Relaxed structures: Pnma SrHfO3(001) on I-42d CuGaSe2(110)

2 cells of SrHfO3(001) on 2 of CuGaSe2(110), with [010] along [1-10]; the film is strained by −2.9% and −4.5% in the plane and +2.8% along its normal. The learned potential PET-MAD placed the film on the substrate, for up to three pairs of terminations. DFT then relaxed up to 6 Å on each side of the interface, with the rest of the substrate held and the rest of the film rigid, and the same atoms of each slab alone.

The interface (24 Cu, 24 Ga, 28 Hf, 84 O, 48 Se and 28 Sr atoms), relaxed in r2SCAN+rVV10:
236
Lattice="4.6083 6.4309 0 -8.9742 6.4309 0 0 0 57.6" pbc="T T F"
Se -3.401 2.473 6.988
Se -5.584 8.904 6.988
Se -7.938 5.701 7.33
Se -1.146 5.7 7.33
Cu -1.494 3.41 7.934
Ga -5.898 6.819 7.909
Ga 0.893 6.819 7.909
Cu -3.676 9.841 7.934
Cu -6.474 9.459 9.13
Cu 0.317 9.459 9.13
Se 0.098 2.423 9.343
Se -4.485 5.522 9.338
Se 2.306 5.522 9.338
Ga -2.25 6.434 9.328
Ga 4.541 6.435 9.328
Se -2.085 8.853 9.343
Ga -1.067 3.226 11.298
Se -7.863 5.647 11.318
Se -1.071 5.647 11.318
Cu -5.586 6.423 11.284
Cu 1.205 6.423 11.284
Se -5.537 8.832 11.274
Se 1.254 8.832 11.274
Ga -3.25 9.657 11.298
Cu 0 0 13.277
Se 0.021 2.399 13.292
Ga -4.487 3.215 13.277
Ga 2.304 3.215 13.277
Se -4.448 5.639 13.262
Se 2.343 5.639 13.262
Cu -2.183 6.431 13.277
Se -2.161 8.83 13.292
Se -1.07 5.615 15.24
Se -3.253 12.045 15.24
Se -3.356 2.424 15.27
Cu -1.091 3.215 15.255
Ga -5.579 6.431 15.255
Ga 1.213 6.431 15.255
Se -5.539 8.855 15.27
Cu -3.274 9.646 15.255
Ga 0 0 17.233
Se 0.039 2.424 17.217
Cu -4.487 3.215 17.233
Cu 2.304 3.215 17.233
Se -4.466 5.615 17.248
Se 2.326 5.615 17.248
Ga -2.183 6.431 17.233
Se -2.144 8.855 17.217
Ga -1.091 3.215 19.21
Se -7.843 5.639 19.226
Se -1.052 5.639 19.226
Cu -5.579 6.431 19.21
Cu 1.213 6.431 19.21
Se -5.557 8.83 19.195
Se 1.234 8.83 19.195
Ga -3.274 9.646 19.21
Cu 0 0 21.188
Se 0.021 2.399 21.204
Ga -4.487 3.215 21.188
Ga 2.304 3.215 21.188
Se -4.448 5.639 21.173
Se 2.343 5.639 21.173
Cu -2.183 6.431 21.188
Se -2.161 8.83 21.204
Se -3.356 2.424 23.182
Cu -1.091 3.215 23.166
Se -1.07 5.615 23.151
Ga -5.579 6.431 23.166
Ga 1.213 6.431 23.166
Se -5.539 8.855 23.182
Cu -3.274 9.646 23.166
Se -3.253 12.045 23.151
Se 0.054 2.413 25.084
Cu -4.489 3.244 25.132
Ga -2.193 6.424 25.148
Se -2.13 8.852 25.113
Cu -6.665 9.637 25.148
Se -4.484 5.63 25.182
Se 2.327 5.597 25.16
Ga -4.367 12.849 25.152
Se 1.255 8.773 27.047
Ga -1.079 3.218 27.053
Se -1.068 5.638 27.146
Cu 1.208 6.382 27.123
Se -5.542 8.789 27.096
Ga -3.284 9.65 27.076
Cu -5.579 6.377 27.206
Se -3.259 12.067 27.169
Se 0.11 2.376 28.97
Ga 2.394 3.385 28.992
Ga 0.098 9.573 28.976
Cu -2.228 6.41 29.112
Cu 4.475 6.37 29.11
Se -2.231 8.837 29.093
Se -4.479 5.539 29.168
Se 2.164 5.735 29.215
O 0.715 8.947 30.628
O -5.921 9.208 30.644
O -1.31 5.862 30.824
O -3.7 12.046 30.828
Sr -1.62 3.489 31.269
Sr -6.247 6.77 31.276
Sr 0.691 6.7 31.821
Sr -3.764 9.85 31.772
O 0.733 1.781 31.926
Hf 1.783 3.455 32.132
Hf -2.659 6.598 32.065
Hf 4.116 6.634 32.065
Hf -0.354 9.905 32.117
O -3.5 4.803 32.249
O -1.718 8.408 32.276
O 2.764 5.18 32.43
O -1.862 1.559 32.901
O 0.125 4.284 32.935
O -6.28 4.781 32.918
O -4.379 7.48 32.887
O -1.883 6.138 33.825
O -6.443 9.23 33.796
O 0.369 9.275 33.816
O -4.029 12.608 33.793
O 0.872 6.543 34.417
O -3.69 9.814 34.361
Hf -0.433 5.062 34.783
Hf -4.909 8.246 34.764
Hf 1.87 8.248 34.765
Hf -2.617 11.483 34.775
Sr 0.565 1.887 34.925
Sr -3.855 5.068 34.884
Sr 3.042 4.992 34.968
Sr -1.47 8.22 34.978
O -1.599 3.447 35.201
O -6.045 6.635 35.224
O 0.936 4.327 36.159
O 2.993 7.199 36.157
O -3.548 7.56 36.154
O -1.524 10.404 36.165
O -1.213 5.991 36.471
O 0.718 8.7 36.464
O -5.7 9.207 36.471
O -3.769 11.916 36.464
O 0.74 1.773 37.326
O -3.748 4.988 37.326
Hf 1.833 3.422 37.79
Sr -1.636 3.474 37.791
Hf -2.654 6.638 37.79
Sr 0.814 6.586 37.79
Hf 4.137 6.637 37.79
Sr -6.123 6.69 37.791
Sr -3.673 9.801 37.79
Hf -0.35 9.853 37.79
O 2.93 5.067 38.251
O -1.557 8.283 38.251
O -1.536 1.359 39.119
O 0.393 4.067 39.111
O -6.023 4.574 39.119
O -4.094 7.282 39.111
O -3.782 2.964 39.422
O -1.848 5.678 39.429
O -8.27 6.179 39.422
O -6.335 8.893 39.429
O 0.687 6.674 40.288
O -3.8 9.89 40.288
Sr 0.608 1.865 40.748
Sr -3.879 5.08 40.748
Hf -0.41 5.029 40.751
Sr 3.058 4.979 40.751
Hf -4.898 8.245 40.751
Sr -1.429 8.194 40.751
Hf 1.893 8.245 40.751
Hf -2.594 11.46 40.751
O -1.507 3.382 41.213
O -5.995 6.598 41.213
O 1.028 4.382 42.07
O 2.963 7.096 42.077
O -3.459 7.598 42.07
O -1.524 10.312 42.077
O -1.213 5.991 42.392
O 0.718 8.7 42.385
O -5.7 9.207 42.392
O -3.769 11.916 42.385
O 0.74 1.773 43.247
O -3.748 4.988 43.247
Hf 1.833 3.422 43.711
Sr -1.636 3.474 43.712
Hf -2.654 6.638 43.711
Sr 0.814 6.586 43.71
Hf 4.137 6.637 43.711
Sr -6.123 6.69 43.712
Sr -3.673 9.801 43.71
Hf -0.35 9.853 43.711
O 2.93 5.067 44.172
O -1.557 8.283 44.172
O -1.536 1.359 45.04
O 0.393 4.067 45.032
O -6.023 4.574 45.04
O -4.094 7.282 45.032
O -3.782 2.964 45.343
O -1.848 5.678 45.35
O -8.27 6.179 45.343
O -6.335 8.893 45.35
O 0.701 6.666 46.237
O -3.786 9.882 46.237
Sr 3.065 4.975 46.63
Sr -1.422 8.19 46.63
Sr 0.622 1.854 46.718
Hf -0.438 5.04 46.688
Sr -3.865 5.069 46.718
Hf -4.925 8.255 46.688
Hf 1.875 8.268 46.69
Hf -2.612 11.483 46.69
O -1.425 3.323 47.145
O -5.912 6.539 47.145
O 1.076 4.334 47.922
O 3.022 7.061 47.929
O -3.411 7.549 47.922
O -1.465 10.277 47.929
O -1.322 5.923 48.298
O 0.752 8.829 48.292
O -5.809 9.138 48.298
O -3.735 12.044 48.292
Sr -1.654 3.495 49.639
Hf 1.696 3.6 49.636
Sr -6.142 6.71 49.639
Hf 3.926 6.716 49.639
Hf -2.791 6.816 49.636
Hf -0.561 9.931 49.639
O 0.821 1.717 49.671
O -3.666 4.933 49.671
Sr 0.665 6.699 49.73
Sr -3.822 9.914 49.73
O 3.196 4.882 50.181
O -1.291 8.097 50.181
O 0.277 4.49 50.595
O -4.21 7.705 50.595
O 2.629 7.776 50.596
O -1.858 10.992 50.596

The strained slab of Pnma SrHfO3(001) alone (28 Hf, 84 O and 28 Sr atoms), relaxed in r2SCAN+rVV10:
140
Lattice="4.6083 6.4309 0 -8.9742 6.4309 0 0 0 33.6" pbc="T T F"
O -1.097 5.545 6.963
O 1.168 8.704 6.962
O -5.584 8.761 6.963
O -3.32 11.919 6.962
O 0.462 1.953 7.372
O -4.025 5.168 7.371
Hf 1.974 3.22 7.912
Sr -1.481 3.345 7.861
O 2.87 5.095 7.887
Hf -2.513 6.436 7.912
Sr 0.846 6.543 7.9
Hf 4.357 6.545 7.91
Sr -5.968 6.561 7.86
O -1.617 8.31 7.888
Sr -3.64 9.758 7.9
Hf -0.13 9.76 7.91
O -1.558 1.181 9.284
O 0.541 4.114 9.282
O -6.044 4.397 9.284
O -3.946 7.329 9.282
O -3.799 2.996 9.604
O -1.895 5.656 9.607
O -8.287 6.211 9.605
O -6.382 8.872 9.608
O 0.582 6.733 10.385
O -3.904 9.948 10.385
Sr 3.031 4.98 10.823
Sr -1.456 8.196 10.823
Sr 0.598 1.855 10.918
Hf -0.385 5.009 10.873
Sr -3.889 5.071 10.918
Hf -4.872 8.225 10.873
Hf 1.903 8.204 10.872
Hf -2.583 11.419 10.872
O -1.502 3.361 11.318
O -5.99 6.576 11.318
O 1.037 4.405 12.21
O 2.927 7.054 12.216
O -3.45 7.621 12.21
O -1.56 10.27 12.216
O -1.217 5.975 12.52
O 0.714 8.684 12.513
O -5.704 9.19 12.52
O -3.773 11.899 12.513
O 0.736 1.756 13.375
O -3.751 4.972 13.375
Hf 1.829 3.406 13.839
Sr -1.64 3.458 13.84
Hf -2.658 6.621 13.839
Sr 0.811 6.569 13.838
Hf 4.134 6.621 13.839
Sr -6.127 6.673 13.84
Sr -3.676 9.785 13.838
Hf -0.353 9.836 13.839
O 2.926 5.051 14.3
O -1.561 8.267 14.3
O -1.539 1.342 15.168
O 0.389 4.05 15.16
O -6.026 4.558 15.168
O -4.098 7.266 15.16
O -3.786 2.947 15.471
O -1.852 5.661 15.477
O -8.273 6.163 15.471
O -6.339 8.877 15.477
O 0.683 6.658 16.337
O -3.804 9.873 16.337
Sr 0.605 1.848 16.797
Hf -0.414 5.013 16.8
Sr 3.054 4.962 16.799
Sr -3.882 5.064 16.797
Hf -4.901 8.228 16.8
Sr -1.433 8.178 16.799
Hf 1.89 8.228 16.8
Hf -2.597 11.444 16.8
O -1.511 3.366 17.261
O -5.998 6.581 17.261
O 1.025 4.366 18.119
O 2.959 7.08 18.126
O -3.462 7.581 18.119
O -1.528 10.295 18.126
O -1.217 5.975 18.441
O 0.714 8.684 18.433
O -5.704 9.19 18.441
O -3.773 11.899 18.433
O 0.736 1.756 19.296
O -3.751 4.972 19.296
Hf 1.829 3.406 19.759
Sr -1.64 3.458 19.761
Hf -2.658 6.621 19.759
Sr 0.811 6.569 19.759
Hf 4.134 6.621 19.759
Sr -6.127 6.673 19.761
Sr -3.676 9.785 19.759
Hf -0.353 9.836 19.759
O 2.926 5.051 20.221
O -1.561 8.267 20.221
O -1.539 1.342 21.088
O 0.389 4.05 21.08
O -6.026 4.558 21.088
O -4.098 7.266 21.08
O -3.786 2.947 21.391
O -1.852 5.661 21.398
O -8.273 6.163 21.391
O -6.339 8.877 21.398
O 0.698 6.649 22.285
O -3.789 9.865 22.285
Hf -0.442 5.023 22.737
Sr 3.061 4.958 22.679
Hf -4.929 8.239 22.737
Sr -1.426 8.174 22.679
Hf 1.871 8.251 22.738
Hf -2.616 11.466 22.738
Sr 0.619 1.837 22.766
Sr -3.868 5.053 22.766
O -1.429 3.307 23.193
O -5.916 6.522 23.193
O 1.072 4.317 23.97
O 3.019 7.045 23.978
O -3.415 7.532 23.97
O -1.468 10.26 23.978
O -1.326 5.907 24.346
O 0.748 8.812 24.341
O -5.813 9.122 24.346
O -3.739 12.028 24.341
O 0.818 1.701 25.719
Sr -1.658 3.478 25.688
Hf 1.692 3.584 25.685
O -3.669 4.916 25.719
Sr -6.145 6.694 25.688
Hf 3.922 6.7 25.688
Hf -2.795 6.799 25.685
Hf -0.565 9.915 25.688
Sr 0.661 6.682 25.779
Sr -3.826 9.897 25.779
O 3.193 4.865 26.229
O -1.294 8.081 26.229
O 0.273 4.473 26.643
O -4.214 7.689 26.643
O 2.626 7.76 26.645
O -1.862 10.975 26.645

The interface (24 Cu, 24 Ga, 28 Hf, 84 O, 48 Se and 28 Sr atoms), relaxed in r2SCAN+rVV10:
236
Lattice="4.6083 6.4309 0 -8.9742 6.4309 0 0 0 57.6" pbc="T T F"
Se -3.401 2.473 6.965
Se -5.584 8.904 6.965
Se -7.938 5.701 7.307
Se -1.146 5.7 7.307
Cu -1.494 3.41 7.911
Ga -5.898 6.819 7.885
Ga 0.893 6.819 7.885
Cu -3.676 9.841 7.911
Cu -6.474 9.459 9.107
Cu 0.317 9.459 9.107
Se 0.098 2.423 9.32
Se -4.485 5.522 9.315
Se 2.306 5.522 9.315
Ga -2.25 6.434 9.304
Ga 4.541 6.435 9.304
Se -2.085 8.853 9.32
Ga -1.067 3.226 11.275
Se -7.863 5.647 11.295
Se -1.071 5.647 11.295
Cu -5.586 6.423 11.26
Cu 1.205 6.423 11.26
Se -5.537 8.832 11.251
Se 1.254 8.832 11.251
Ga -3.25 9.657 11.275
Se -4.448 5.639 13.238
Se 2.343 5.639 13.238
Cu 0 0 13.254
Se 0.021 2.399 13.269
Ga -4.487 3.215 13.254
Ga 2.304 3.215 13.254
Cu -2.183 6.431 13.254
Se -2.161 8.83 13.269
Se -3.356 2.424 15.247
Cu -1.091 3.215 15.232
Se -1.07 5.615 15.216
Ga -5.579 6.431 15.232
Ga 1.213 6.431 15.232
Se -5.539 8.855 15.247
Cu -3.274 9.646 15.232
Se -3.253 12.045 15.216
Ga 0 0 17.209
Se 0.039 2.424 17.194
Cu -4.487 3.215 17.209
Cu 2.304 3.215 17.209
Se -4.466 5.615 17.225
Se 2.326 5.615 17.225
Ga -2.183 6.431 17.209
Se -2.144 8.855 17.194
Ga -1.091 3.215 19.187
Se -7.843 5.639 19.203
Se -1.052 5.639 19.203
Cu -5.579 6.431 19.187
Cu 1.213 6.431 19.187
Se -5.557 8.83 19.172
Se 1.234 8.83 19.172
Ga -3.274 9.646 19.187
Se -4.448 5.639 21.15
Se 2.343 5.639 21.15
Cu 0 0 21.165
Se 0.021 2.399 21.18
Ga -4.487 3.215 21.165
Ga 2.304 3.215 21.165
Cu -2.183 6.431 21.165
Se -2.161 8.83 21.18
Cu -1.091 3.215 23.143
Se -1.07 5.615 23.128
Ga -5.579 6.431 23.143
Ga 1.213 6.431 23.143
Cu -3.274 9.646 23.143
Se -3.253 12.045 23.128
Se -3.356 2.424 23.158
Se -5.539 8.855 23.158
Cu 2.23 3.321 25.035
Se -2.034 8.854 25.003
Ga -0.001 0.011 25.139
Se 0.019 2.44 25.083
Se -4.422 5.533 25.083
Ga -2.169 6.436 25.133
Se 2.295 5.687 25.186
Cu -4.35 3.121 25.27
Se -5.506 8.769 26.823
Cu -5.635 6.391 26.918
Ga -3.271 9.634 26.9
Ga -1.038 3.293 27.085
Se -1.102 5.692 27.18
Cu 1.193 6.387 27.225
Se -3.288 12.059 27.167
Se -3.311 2.395 27.339
Se -2.18 8.821 28.851
Ga -6.373 9.422 28.918
Se 0.166 2.427 28.972
Ga -4.697 3.616 28.98
Se -4.631 5.978 29.047
Cu 4.282 6.49 28.958
Se 2.196 5.293 29.18
Cu -2.283 6.429 29.308
O -5.496 8.861 30.512
O -1.005 5.77 30.681
O -4.581 3.51 30.874
O -0.11 0.338 31.043
Hf 0.475 4.872 31.587
O -2.894 9.683 31.623
Hf -4 8.009 31.686
O 1.545 6.568 31.793
Sr -4.991 11.065 31.835
Hf -1.536 1.385 31.899
Hf -6.073 4.604 31.886
Sr -2.746 4.705 31.97
Sr -7.25 7.926 31.951
Sr -0.499 7.889 31.965
O -0.52 3.135 32.052
O -5.045 6.322 32.181
O -2.955 2.402 33.177
O 1.888 4.107 33.152
O -7.502 5.483 33.158
O -2.62 7.335 33.152
O -4.886 8.832 33.285
O -0.412 5.55 33.361
O -0.813 10.197 33.503
O -0.938 0.677 33.621
O -3.01 4.88 34.379
O -7.392 8.017 34.371
Sr -0.521 3.118 34.674
Sr -5.027 6.335 34.737
Sr 1.643 6.304 34.69
Sr -2.837 9.528 34.729
Hf -3.919 3.131 34.81
Hf -8.428 6.338 34.808
Hf -1.673 6.314 34.771
Hf -6.171 9.557 34.756
O -0.476 7.921 35.133
O -4.959 11.13 35.166
O -2.514 2.535 36.117
O -0.649 5.197 36.142
O -7.014 5.73 36.118
O -5.102 8.432 36.114
O -0.282 0.891 36.407
O 1.648 3.6 36.4
O -4.769 4.107 36.407
O -2.839 6.816 36.4
O 1.792 6.319 37.262
O -2.695 9.534 37.262
Hf -1.724 1.538 37.726
Sr -2.742 4.701 37.726
Hf -6.211 4.753 37.726
Hf 0.581 4.753 37.726
Sr -7.229 7.917 37.726
Hf -3.906 7.968 37.726
Sr -0.584 8.021 37.727
Sr -5.071 11.236 37.727
O -0.627 3.183 38.187
O -5.114 6.399 38.187
O 1.445 8.613 39.047
O -3.042 11.829 39.047
O -0.484 5.905 39.055
O -4.971 9.12 39.055
O 1.757 4.295 39.358
O 3.691 7.008 39.365
O -2.73 7.51 39.358
O -0.796 10.224 39.365
O -2.87 4.79 40.224
O -7.357 8.005 40.224
Hf -3.967 3.145 40.687
Sr -0.498 3.094 40.687
Sr -4.985 6.31 40.687
Hf -8.454 6.36 40.687
Hf -1.663 6.36 40.687
Sr 1.66 6.411 40.684
Hf -6.15 9.576 40.687
Sr -2.827 9.627 40.684
O -0.455 7.929 41.149
O -4.942 11.144 41.149
O -2.528 2.498 42.006
O -0.593 5.212 42.013
O -7.015 5.713 42.006
O -5.08 8.427 42.013
O -0.282 0.891 42.328
O 1.648 3.6 42.321
O -4.769 4.107 42.328
O -2.839 6.816 42.321
O 1.792 6.319 43.183
O -2.695 9.534 43.183
Hf -1.724 1.538 43.647
Sr -2.742 4.701 43.646
Hf -6.211 4.753 43.647
Hf 0.581 4.753 43.647
Sr -7.229 7.917 43.646
Hf -3.906 7.968 43.647
Sr -0.584 8.021 43.648
Sr -5.071 11.236 43.648
O -0.627 3.183 44.108
O -5.114 6.399 44.108
O -0.484 5.905 44.976
O 1.445 8.613 44.968
O -4.971 9.12 44.976
O -3.042 11.829 44.968
O 1.757 4.295 45.279
O 3.691 7.008 45.285
O -2.73 7.51 45.279
O -0.796 10.224 45.285
O -2.799 4.739 46.142
O -7.286 7.954 46.142
Hf -3.997 3.174 46.623
Sr -0.529 3.153 46.571
Hf -1.647 6.346 46.615
Hf -8.484 6.39 46.623
Sr -5.016 6.369 46.571
Hf -6.134 9.562 46.615
Sr 1.678 6.389 46.658
Sr -2.809 9.605 46.658
O -0.49 7.953 47.053
O -4.977 11.169 47.053
O -2.496 2.373 47.81
O -6.983 5.589 47.81
O 1.422 3.696 47.977
O -3.065 6.912 47.977
O -0.677 5.372 48.153
O -5.165 8.588 48.153
O -0.29 0.854 48.305
O -4.777 4.069 48.305
Hf -1.852 1.705 49.538
Hf -6.34 4.921 49.538
O 1.772 6.34 49.453
Sr -0.493 7.976 49.535
O -2.715 9.555 49.453
Sr -4.98 11.191 49.535
Hf 0.774 4.551 49.598
Hf -3.713 7.767 49.598
Sr -2.756 4.751 49.709
Sr -7.243 7.966 49.709
O -0.593 3.176 50.104
O -5.08 6.392 50.104
O -3.274 2.56 50.549
O -7.761 5.776 50.549
O 2.191 3.709 50.624
O -2.296 6.925 50.624

The strained slab of Pnma SrHfO3(001) alone (28 Hf, 84 O and 28 Sr atoms), relaxed in r2SCAN+rVV10:
140
Lattice="4.6083 6.4309 0 -8.9742 6.4309 0 0 0 33.6" pbc="T T F"
O -0.171 0.531 6.924
O -4.658 3.746 6.924
O -1.01 5.794 6.882
O -5.497 9.01 6.882
O 1.751 6.345 7.377
O -2.736 9.56 7.377
Sr -0.552 7.981 7.773
Sr -5.039 11.197 7.773
Hf -1.588 1.38 7.931
Hf -6.075 4.595 7.931
Hf 0.407 4.952 7.894
Hf -4.08 8.168 7.894
O -0.587 3.164 8.04
Sr -2.828 4.754 7.954
O -5.074 6.38 8.04
Sr -7.315 7.97 7.954
O 1.469 8.654 9.182
O -3.018 11.869 9.182
O 1.873 4.139 9.313
O -2.614 7.354 9.313
O -0.25 5.77 9.533
O -4.737 8.985 9.533
O -0.943 0.682 9.645
O -5.43 3.897 9.645
O -2.847 4.784 10.427
O -7.334 7.999 10.427
Sr -0.51 3.128 10.826
Sr -4.997 6.343 10.826
Hf -3.936 3.128 10.86
Hf -8.423 6.344 10.86
Hf -1.67 6.378 10.873
Sr 1.706 6.378 10.91
Hf -6.157 9.593 10.873
Sr -2.781 9.593 10.91
O -0.516 7.982 11.333
O -5.003 11.197 11.333
O -2.521 2.489 12.169
O -0.641 5.212 12.247
O -7.008 5.705 12.169
O -5.128 8.428 12.247
O -0.283 0.899 12.509
O 1.648 3.608 12.502
O -4.77 4.115 12.509
O -2.839 6.824 12.502
O 1.791 6.327 13.364
O -2.696 9.542 13.364
Hf -1.724 1.546 13.828
Sr -2.743 4.709 13.827
Hf -6.211 4.761 13.828
Hf 0.58 4.761 13.827
Sr -7.23 7.925 13.827
Hf -3.907 7.976 13.827
Sr -0.585 8.029 13.829
Sr -5.072 11.244 13.829
O -0.627 3.191 14.289
O -5.114 6.407 14.289
O 1.444 8.621 15.149
O -3.043 11.837 15.149
O -0.484 5.913 15.157
O -4.972 9.129 15.157
O 1.756 4.303 15.459
O 3.69 7.017 15.466
O -2.731 7.519 15.459
O -0.797 10.232 15.466
O -2.87 4.798 16.326
O -7.358 8.014 16.326
Sr -0.499 3.102 16.788
Hf -3.968 3.153 16.789
Sr -4.986 6.318 16.788
Hf -8.455 6.368 16.789
Hf -1.664 6.369 16.789
Sr 1.66 6.419 16.785
Hf -6.151 9.584 16.789
Sr -2.827 9.635 16.785
O -0.456 7.937 17.25
O -4.943 11.152 17.25
O -2.529 2.506 18.108
O -0.594 5.22 18.114
O -7.016 5.721 18.108
O -5.081 8.435 18.114
O -0.283 0.899 18.429
O 1.648 3.608 18.422
O -4.77 4.115 18.429
O -2.839 6.824 18.422
O 1.791 6.327 19.284
O -2.696 9.542 19.284
Hf -1.724 1.546 19.748
Sr -2.743 4.709 19.748
Hf -6.211 4.761 19.748
Hf 0.58 4.761 19.748
Sr -7.23 7.925 19.748
Hf -3.907 7.976 19.748
Sr -0.585 8.029 19.749
Sr -5.072 11.244 19.749
O -0.627 3.191 20.209
O -5.114 6.407 20.209
O -0.484 5.913 21.077
O 1.444 8.621 21.069
O -4.972 9.129 21.077
O -3.043 11.837 21.069
O 1.756 4.303 21.38
O 3.69 7.017 21.387
O -2.731 7.519 21.38
O -0.797 10.232 21.387
O -2.8 4.747 22.243
O -7.287 7.962 22.243
Hf -3.998 3.182 22.725
Sr -0.529 3.161 22.673
Hf -8.485 6.398 22.725
Sr -5.017 6.377 22.673
Hf -1.647 6.355 22.716
Hf -6.134 9.57 22.716
Sr 1.677 6.397 22.759
Sr -2.81 9.613 22.759
O -0.491 7.962 23.154
O -4.978 11.177 23.154
O -2.497 2.381 23.912
O -6.984 5.597 23.912
O 1.421 3.704 24.078
O -3.066 6.92 24.078
O -0.678 5.38 24.254
O -5.165 8.596 24.254
O -0.291 0.862 24.407
O -4.778 4.077 24.407
Hf -1.853 1.713 25.639
Hf -6.34 4.929 25.639
O 1.772 6.348 25.555
Sr -0.493 7.984 25.636
O -2.715 9.563 25.555
Sr -4.981 11.199 25.636
Hf 0.773 4.559 25.7
Hf -3.714 7.775 25.7
Sr -2.757 4.759 25.811
Sr -7.244 7.974 25.811
O -0.594 3.184 26.206
O -5.081 6.4 26.206
O -3.275 2.568 26.65
O 2.191 3.717 26.725
O -7.762 5.784 26.65
O -2.296 6.933 26.725
